Relaxed structures: R32 Ni3S2(10-11) on Pnnm FeSe2(101)

2 cells of Ni3S2(10-11) on 1 of FeSe2(101), with [1-210] along [010]; the film is strained by +4.3% and +1.5% in the plane and −2.8% along its normal. The learned potential PET-MAD placed the film on the substrate, for up to three pairs of terminations. DFT then relaxed up to 6 Å on each side of the interface, with the rest of the substrate held and the rest of the film rigid, and the same atoms of each slab alone.

The strained slab of R32 Ni3S2(10-11) alone (18 Ni and 12 S atoms), relaxed in r2SCAN+rVV10:
30
Lattice="5.745 0 0 0 5.9593 0 0 0 23.04" pbc="T T F"
S 5.378 0.324 6.603
S 2.505 3.304 6.602
Ni 3.371 1.222 6.748
Ni 0.499 4.201 6.748
Ni 1.035 1.899 7.569
Ni 3.908 4.879 7.569
S 2.46 0.442 8.548
S 5.332 3.421 8.548
Ni 3.203 2.728 8.641
Ni 0.331 5.708 8.641
Ni 3.2 1.137 10.517
Ni 0.327 4.117 10.517
S 5.315 0.397 10.581
S 2.443 3.377 10.581
Ni 1.008 1.895 11.523
Ni 3.881 4.875 11.523
S 2.44 0.404 12.454
Ni 3.197 2.647 12.521
S 5.313 3.384 12.454
Ni 0.324 5.627 12.521
Ni 3.196 1.057 14.391
Ni 0.324 4.037 14.391
S 5.335 0.362 14.481
S 2.463 3.341 14.481
Ni 1.041 1.894 15.474
Ni 3.914 4.874 15.474
Ni 3.385 2.563 16.283
Ni 0.513 5.543 16.283
S 2.501 0.493 16.421
S 5.374 3.473 16.421
